Relaxed structures: Pm-3m HoHg(100) on I41/a CaWO4(001)

2 cells of HoHg(100) on 1 of CaWO4(001), with [01-1] along [100]; the film is strained by +0.9% and +0.9% in the plane and −1.1% along its normal. The learned potential PET-MAD placed the film on the substrate, for up to three pairs of terminations. DFT then relaxed up to 6 Å on each side of the interface, with the rest of the substrate held and the rest of the film rigid, and the same atoms of each slab alone.

The interface (7 Ca, 8 Hg, 8 Ho, 28 O and 7 W atoms), relaxed in r2SCAN+rVV10:
58
Lattice="5.2217 0 0 0 5.2217 0 0 0 48" pbc="T T F"
O 4.329 1.166 7.149
O 0.888 4.069 7.149
W 5.217 0.004 8.134
Ca 2.607 2.612 8.158
O 1.287 0.911 9.036
O 3.929 4.314 9.033
O 3.968 1.751 9.947
O 1.252 3.473 9.95
Ca 2.609 0.001 10.888
W 5.221 2.611 10.896
O 0.816 1.363 11.875
O 4.404 3.86 11.876
O 3.429 1.351 12.761
O 1.793 3.87 12.761
Ca 0 0 13.739
W 2.611 2.611 13.739
O 1.351 1.793 14.717
O 3.87 3.429 14.717
O 3.87 0.818 15.575
O 1.351 4.404 15.575
W 2.611 0 16.553
Ca 0 2.611 16.553
O 1.793 1.26 17.531
O 3.429 3.962 17.531
O 4.404 1.26 18.39
O 0.818 3.962 18.39
W 0 0 19.368
Ca 2.611 2.611 19.368
O 1.26 0.818 20.346
O 3.962 4.404 20.346
O 3.925 1.768 21.213
O 1.297 3.454 21.211
W 0.001 2.611 22.118
Ca 2.612 0 22.277
O 0.814 1.367 23.098
O 4.413 3.857 23.098
O 3.442 1.31 24.38
O 1.786 3.915 24.378
Ca 0.003 0.002 24.837
W 2.614 2.613 25.307
O 1.185 1.565 25.979
O 4.042 3.662 25.979
Ho 1.389 1.457 28.066
Ho 3.837 3.776 28.066
Hg 4.012 1.178 29.768
Hg 1.215 4.055 29.767
Ho 1.335 1.346 31.62
Ho 3.893 3.888 31.621
Hg 3.919 1.311 33.409
Hg 1.308 3.922 33.409
Ho 1.308 1.311 35.22
Ho 3.919 3.922 35.22
Hg 3.92 1.317 37.073
Hg 1.309 3.928 37.073
Ho 1.309 1.305 38.944
Ho 3.919 3.916 38.944
Hg 3.916 1.303 40.597
Hg 1.305 3.914 40.597

The strained slab of Pm-3m HoHg(100) alone (8 Hg and 8 Ho atoms), relaxed in r2SCAN+rVV10:
16
Lattice="5.2217 0 0 0 5.2217 0 0 0 25.92" pbc="T T F"
Ho 1.312 1.32 6.874
Ho 3.923 3.931 6.875
Hg 3.923 1.32 8.384
Hg 1.312 3.931 8.384
Ho 1.311 1.32 10.352
Ho 3.922 3.931 10.352
Hg 3.921 1.32 12.103
Hg 1.31 3.93 12.103
Ho 1.31 1.32 13.913
Ho 3.921 3.93 13.913
Hg 3.922 1.326 15.766
Hg 1.311 3.937 15.766
Ho 1.31 1.314 17.637
Ho 3.921 3.925 17.637
Hg 3.918 1.312 19.29
Hg 1.307 3.923 19.29

The interface (7 Ca, 8 Hg, 8 Ho, 28 O and 7 W atoms), relaxed in r2SCAN+rVV10:
58
Lattice="5.2217 0 0 0 5.2217 0 0 0 48" pbc="T T F"
O 4.329 1.166 6.851
O 0.888 4.069 6.85
W 5.217 0.004 7.835
Ca 2.607 2.612 7.859
O 1.287 0.911 8.737
O 3.929 4.314 8.735
O 3.968 1.751 9.649
O 1.252 3.473 9.651
Ca 2.609 0.001 10.589
W 5.221 2.611 10.598
O 0.816 1.363 11.577
O 4.404 3.86 11.577
O 3.429 1.351 12.462
O 1.793 3.87 12.462
Ca 0 0 13.44
W 2.611 2.611 13.44
O 1.351 1.793 14.418
O 3.87 3.429 14.418
O 3.87 0.818 15.277
O 1.351 4.404 15.277
W 2.611 0 16.255
Ca 0 2.611 16.255
O 1.793 1.26 17.232
O 3.429 3.962 17.232
O 4.404 1.26 18.091
O 0.818 3.962 18.091
W 0 0 19.069
Ca 2.611 2.611 19.069
O 1.26 0.818 20.047
O 3.962 4.404 20.047
O 3.989 1.787 20.923
O 1.234 3.434 20.923
Ca 2.612 0 21.895
W 0.001 2.61 21.918
O 0.89 1.374 22.873
O 4.337 3.848 22.873
O 3.54 1.312 23.72
O 1.688 3.911 23.723
W 2.615 2.611 24.593
Ca 0.003 0.001 24.684
O 1.47 1.743 25.616
O 3.763 3.477 25.615
Hg 1.351 1.2 28.335
Hg 4.01 3.888 28.336
Ho 3.979 1.245 29.991
Ho 1.376 3.848 29.991
Hg 1.368 1.238 31.889
Hg 3.986 3.858 31.891
Ho 3.983 1.243 33.615
Ho 1.372 3.854 33.615
Hg 1.372 1.243 35.426
Hg 3.983 3.854 35.426
Ho 3.984 1.239 37.256
Ho 1.373 3.849 37.256
Hg 1.371 1.243 39.234
Hg 3.982 3.854 39.234
Ho 3.985 1.237 40.903
Ho 1.374 3.848 40.903

The strained slab of Pm-3m HoHg(100) alone (8 Hg and 8 Ho atoms), relaxed in r2SCAN+rVV10:
16
Lattice="5.2217 0 0 0 5.2217 0 0 0 25.92" pbc="T T F"
Hg 1.377 1.247 6.743
Hg 3.988 3.858 6.743
Ho 3.988 1.248 8.383
Ho 1.377 3.858 8.383
Hg 1.377 1.249 10.264
Hg 3.988 3.86 10.263
Ho 3.988 1.25 12.002
Ho 1.377 3.86 12.002
Hg 1.377 1.25 13.813
Hg 3.988 3.86 13.813
Ho 3.99 1.245 15.643
Ho 1.379 3.856 15.643
Hg 1.376 1.25 17.622
Hg 3.987 3.86 17.622
Ho 3.991 1.243 19.29
Ho 1.38 3.854 19.29
